Relaxed crystal structures

Ir (P63/mmc), relaxed in PBEsol:
{"group": "P6_3/mmc", "cell": {"a": 2.718, "c": 4.413}, "sites": [["Ir", "2c", "1/3", "2/3", 0.25]]}

Ir (P63/mmc), relaxed in r2SCAN:
{"group": "P6_3/mmc", "cell": {"a": 2.721, "c": 8.878}, "sites": [["Ir", "2a", 0, 0, 0], ["Ir", "2c", "1/3", "2/3", 0.25]]}

Ir (Fm-3m), relaxed in r2SCAN:
{"group": "Fm-3m", "cell": {"a": 11.481}, "sites": [["Ir", "48h", 0, 0.1644, 0.1644], ["Ir", "24e", 0.331, 0, 0], ["Ir", "32f", 0.3328, 0.3328, 0.3328]]}

Ir (Fm-3m), relaxed in PBEsol:
{"group": "Fm-3m", "cell": {"a": 3.83}, "sites": [["Ir", "4a", 0, 0, 0]]}

Ir (Pm-3n), relaxed in r2SCAN:
{"group": "Pm-3n", "cell": {"a": 4.908}, "sites": [["Ir", "2a", 0, 0, 0], ["Ir", "6c", 0.25, 0, 0.5]]}

Ir (P-3m1), relaxed in r2SCAN:
{"group": "P-3m1", "cell": {"a": 2.718, "c": 24.436}, "sites": [["Ir", "1a", 0, 0, 0], ["Ir", "2d", "1/3", "2/3", 0.0909], ["Ir", "2d", "1/3", "2/3", 0.8183], ["Ir", "2c", 0, 0, 0.2727], ["Ir", "2d", "1/3", "2/3", 0.3633], ["Ir", "2d", "1/3", "2/3", 0.5461]]}
